Relaxed structures: Fm-3m TiN(100) on Cmc21 Cs2S3(110)

12 cells of TiN(100) on 2 of Cs2S3(110), with [01-3] along [1-10]; the film is strained by +3.9% and −4.4% in the plane and +0.3% along its normal. The learned potential PET-MAD placed the film on the substrate, for up to three pairs of terminations. DFT then relaxed up to 6 Å on each side of the interface, with the rest of the substrate held and the rest of the film rigid, and the same atoms of each slab alone.

The interface (24 Cs, 72 N, 36 S and 72 Ti atoms), relaxed in r2SCAN+rVV10:
204
Lattice="6.6857 0 0 0 15.9702 0 0 0 44.8" pbc="T T F"
Cs 0.327 7.778 7.027
Cs 0.327 15.763 7.027
S 3.654 6.792 7.069
S 3.654 14.777 7.069
S 2.501 5.604 8.316
S 2.501 13.589 8.316
Cs 3.464 1.892 8.881
Cs 3.464 9.877 8.881
S 0.123 2.611 9.273
S 0.123 10.597 9.273
S 1.966 6.726 9.99
S 1.966 14.711 9.99
Cs 5.32 5.738 10.147
Cs 5.32 13.723 10.147
S 6.192 1.475 10.909
S 6.192 9.46 10.909
S 4.85 2.646 12.004
S 4.85 10.631 12.004
Cs 1.508 3.948 12.302
Cs 1.508 11.933 12.302
Cs 2.72 7.94 13.15
Cs 2.72 15.926 13.15
S 6.064 6.638 13.448
S 6.064 14.623 13.448
S 4.734 5.485 14.561
S 4.734 13.47 14.561
Cs 5.689 1.725 15.23
Cs 5.689 9.71 15.23
S 2.371 2.646 15.544
S 2.371 10.631 15.544
S 4.143 6.638 16.191
S 4.143 14.623 16.191
Cs 0.825 5.717 16.506
Cs 0.825 13.702 16.506
S 1.78 1.493 17.174
S 1.78 9.478 17.174
S 0.45 2.646 18.287
S 0.45 10.631 18.287
Cs 3.794 3.948 18.585
Cs 3.794 11.933 18.585
Cs 5.006 7.94 19.433
Cs 5.006 15.926 19.433
S 1.763 6.59 19.895
S 1.754 14.598 19.863
S 0.298 5.532 20.937
S 0.306 13.521 20.915
Cs 1.184 1.717 21.519
Cs 1.238 9.704 21.533
S 4.41 2.733 21.7
S 4.524 10.63 21.673
S 6.252 6.795 22.434
S 6.239 14.782 22.4
Cs 2.933 6.011 23.236
Cs 2.922 14.114 23.197
S 4.102 1.536 23.384
S 4.108 9.537 23.392
Cs 6.317 3.905 24.142
Cs 6.288 11.928 24.187
S 2.916 10.821 24.552
S 2.812 2.534 24.72
N 0.546 0.485 27.096
N 1.622 3.174 27.15
N 5.567 4.47 27.086
N 2.765 5.808 27.059
N 6.671 7.135 27.091
N 3.896 8.454 27.092
N 1.089 9.797 27.131
Ti 3.076 10.45 27.147
N 5.034 11.127 27.128
N 2.208 12.481 27.108
N 6.124 13.781 27.077
N 3.34 15.116 27.06
Ti 2.515 1.162 27.188
N 4.493 1.788 27.178
Ti 3.613 3.779 27.207
Ti 6.41 2.449 27.318
Ti 0.826 5.156 27.304
Ti 4.716 6.479 27.272
Ti 1.926 7.819 27.269
Ti 5.84 9.12 27.274
Ti 0.291 11.779 27.328
Ti 4.164 13.129 27.281
Ti 1.377 14.476 27.275
Ti 5.286 15.787 27.268
N 2.5 1.143 29.23
N 3.616 3.808 29.235
N 4.721 6.481 29.242
N 1.939 7.793 29.243
N 5.841 9.134 29.247
N 3.057 10.461 29.234
N 4.171 13.133 29.249
N 1.388 14.446 29.246
N 5.286 15.79 29.244
Ti 0.565 0.477 29.283
Ti 4.43 1.822 29.288
N 6.401 2.475 29.271
Ti 1.689 3.128 29.282
Ti 5.545 4.478 29.274
N 0.826 5.135 29.261
Ti 2.791 5.786 29.272
Ti 6.671 7.138 29.288
Ti 3.869 8.496 29.275
Ti 1.127 9.794 29.282
Ti 4.987 11.128 29.279
N 0.273 11.789 29.276
Ti 2.244 12.428 29.278
Ti 6.12 13.791 29.282
Ti 3.324 15.138 29.271
Ti 2.5 1.149 31.341
Ti 3.613 3.807 31.341
Ti 0.824 5.15 31.342
Ti 4.729 6.459 31.337
Ti 1.94 7.808 31.339
Ti 5.839 9.125 31.345
Ti 3.059 10.462 31.346
Ti 0.272 11.797 31.346
Ti 4.173 13.114 31.338
Ti 1.381 14.467 31.339
Ti 5.288 15.772 31.343
N 0.548 0.483 31.396
N 4.451 1.808 31.399
Ti 6.401 2.475 31.351
N 1.663 3.144 31.396
N 5.565 4.469 31.396
N 2.775 5.807 31.392
N 6.676 7.137 31.397
N 3.892 8.463 31.393
N 1.105 9.799 31.397
N 5.009 11.122 31.398
N 2.221 12.461 31.396
N 6.121 13.787 31.397
N 3.336 15.12 31.392
Ti 0.549 0.481 33.498
N 2.501 1.144 33.471
Ti 4.449 1.812 33.498
N 6.4 2.475 33.471
Ti 1.663 3.143 33.498
N 3.615 3.806 33.471
Ti 5.563 4.474 33.498
N 0.829 5.136 33.471
Ti 2.777 5.805 33.498
N 4.729 6.467 33.471
Ti 6.677 7.135 33.498
N 1.943 7.798 33.471
Ti 3.892 8.466 33.498
N 5.843 9.129 33.471
Ti 1.106 9.797 33.498
N 3.058 10.46 33.471
Ti 5.006 11.128 33.498
N 0.272 11.791 33.471
Ti 2.22 12.459 33.498
N 4.172 13.121 33.471
Ti 6.12 13.79 33.498
N 1.386 14.452 33.471
Ti 3.335 15.12 33.498
N 5.286 15.783 33.471
N 0.55 0.478 35.603
Ti 2.498 1.144 35.583
N 4.45 1.809 35.603
Ti 6.398 2.475 35.583
N 1.664 3.14 35.603
Ti 3.613 3.806 35.583
N 5.564 4.471 35.603
Ti 0.827 5.137 35.583
N 2.779 5.801 35.603
Ti 4.727 6.468 35.583
N 6.679 7.132 35.603
Ti 1.941 7.799 35.583
N 3.893 8.463 35.603
Ti 5.841 9.129 35.583
N 1.107 9.794 35.603
Ti 3.055 10.46 35.583
N 5.007 11.125 35.603
Ti 0.27 11.791 35.583
N 2.221 12.456 35.603
Ti 4.17 13.122 35.583
N 6.122 13.786 35.603
Ti 1.384 14.453 35.583
N 3.336 15.117 35.603
Ti 5.284 15.784 35.583
Ti 0.55 0.478 37.585
Ti 4.45 1.809 37.585
Ti 1.664 3.14 37.585
Ti 5.564 4.471 37.585
Ti 2.779 5.802 37.585
Ti 6.679 7.133 37.585
Ti 3.893 8.464 37.585
Ti 1.107 9.794 37.585
Ti 5.007 11.125 37.585
Ti 2.221 12.456 37.585
Ti 6.121 13.787 37.585
Ti 3.336 15.118 37.585
N 2.501 1.145 37.769
N 6.4 2.476 37.769
N 3.615 3.807 37.769
N 0.829 5.138 37.769
N 4.729 6.468 37.769
N 1.943 7.799 37.769
N 5.843 9.13 37.769
N 3.058 10.461 37.769
N 0.272 11.792 37.769
N 4.172 13.123 37.769
N 1.386 14.454 37.769
N 5.286 15.784 37.769

The strained slab of Fm-3m TiN(100) alone (72 N and 72 Ti atoms), relaxed in r2SCAN+rVV10:
144
Lattice="6.6857 0 0 0 15.9702 0 0 0 24" pbc="T T F"
N 0.546 0.483 6.672
N 4.446 1.815 6.672
N 1.66 3.145 6.672
N 5.56 4.476 6.672
N 2.774 5.807 6.672
N 6.674 7.138 6.672
N 3.889 8.469 6.672
N 1.103 9.799 6.672
N 5.003 11.13 6.672
N 2.217 12.461 6.672
N 6.117 13.792 6.672
N 3.332 15.123 6.672
Ti 2.496 1.149 6.845
Ti 6.396 2.48 6.845
Ti 3.61 3.81 6.845
Ti 0.824 5.141 6.845
Ti 4.724 6.472 6.845
Ti 1.939 7.803 6.845
Ti 5.839 9.134 6.845
Ti 3.053 10.465 6.845
Ti 0.267 11.795 6.845
Ti 4.167 13.127 6.845
Ti 1.382 14.457 6.845
Ti 5.282 15.788 6.845
N 2.496 1.149 8.819
N 6.396 2.48 8.819
N 3.61 3.81 8.82
N 0.825 5.141 8.819
N 4.725 6.472 8.819
N 1.939 7.803 8.82
N 5.839 9.134 8.82
N 3.053 10.465 8.82
N 0.268 11.795 8.819
N 4.167 13.126 8.819
N 1.382 14.457 8.819
N 5.282 15.788 8.82
Ti 0.546 0.483 8.859
Ti 4.446 1.814 8.859
Ti 1.66 3.145 8.859
Ti 5.56 4.476 8.858
Ti 2.775 5.807 8.858
Ti 6.674 7.138 8.859
Ti 3.888 8.469 8.859
Ti 1.103 9.799 8.859
Ti 5.003 11.13 8.859
Ti 2.217 12.461 8.859
Ti 6.117 13.792 8.858
Ti 3.332 15.123 8.858
Ti 2.496 1.149 10.911
Ti 6.396 2.48 10.911
Ti 3.61 3.811 10.911
Ti 0.825 5.141 10.911
Ti 4.725 6.472 10.911
Ti 1.94 7.803 10.911
Ti 5.839 9.134 10.911
Ti 3.053 10.465 10.911
Ti 0.268 11.796 10.911
Ti 4.168 13.126 10.911
Ti 1.382 14.457 10.911
Ti 5.282 15.787 10.911
N 0.547 0.483 10.972
N 4.446 1.814 10.972
N 1.661 3.145 10.972
N 5.561 4.476 10.972
N 2.775 5.807 10.972
N 6.675 7.137 10.972
N 3.889 8.468 10.972
N 1.103 9.799 10.972
N 5.003 11.13 10.972
N 2.218 12.461 10.972
N 6.118 13.792 10.972
N 3.332 15.123 10.972
N 2.497 1.148 13.045
N 6.397 2.478 13.045
N 3.612 3.809 13.045
N 0.826 5.14 13.045
N 4.726 6.471 13.045
N 1.94 7.802 13.045
N 5.84 9.133 13.045
N 3.054 10.463 13.045
N 0.269 11.794 13.045
N 4.169 13.125 13.045
N 1.383 14.456 13.045
N 5.283 15.787 13.045
Ti 0.546 0.485 13.072
Ti 4.446 1.816 13.072
Ti 1.66 3.147 13.072
Ti 5.56 4.477 13.072
Ti 2.774 5.808 13.072
Ti 6.674 7.139 13.072
Ti 3.889 8.47 13.072
Ti 1.103 9.801 13.072
Ti 5.003 11.132 13.072
Ti 2.217 12.463 13.072
Ti 6.117 13.793 13.072
Ti 3.332 15.124 13.072
N 0.547 0.482 15.177
Ti 2.495 1.148 15.157
N 4.447 1.813 15.177
Ti 6.395 2.479 15.157
N 1.661 3.143 15.177
Ti 3.609 3.81 15.157
N 5.561 4.474 15.177
Ti 0.824 5.141 15.157
N 2.776 5.805 15.177
Ti 4.724 6.471 15.157
N 6.676 7.136 15.177
Ti 1.938 7.802 15.157
N 3.89 8.467 15.177
Ti 5.838 9.133 15.157
N 1.104 9.798 15.177
Ti 3.052 10.464 15.157
N 5.004 11.129 15.177
Ti 0.267 11.795 15.157
N 2.218 12.459 15.177
Ti 4.167 13.126 15.157
N 6.119 13.79 15.177
Ti 1.381 14.457 15.157
N 3.333 15.121 15.177
Ti 5.281 15.787 15.157
Ti 0.547 0.482 17.159
Ti 4.447 1.813 17.159
Ti 1.661 3.144 17.159
Ti 5.561 4.475 17.159
Ti 2.775 5.806 17.159
Ti 6.675 7.136 17.159
Ti 3.89 8.467 17.159
Ti 1.104 9.798 17.159
Ti 5.004 11.129 17.159
Ti 2.218 12.46 17.159
Ti 6.118 13.791 17.159
Ti 3.333 15.121 17.159
N 2.497 1.149 17.343
N 6.397 2.48 17.343
N 3.612 3.811 17.343
N 0.826 5.141 17.343
N 4.726 6.472 17.343
N 1.94 7.803 17.343
N 5.84 9.134 17.343
N 3.054 10.465 17.343
N 0.269 11.796 17.343
N 4.169 13.126 17.343
N 1.383 14.457 17.343
N 5.283 15.788 17.343
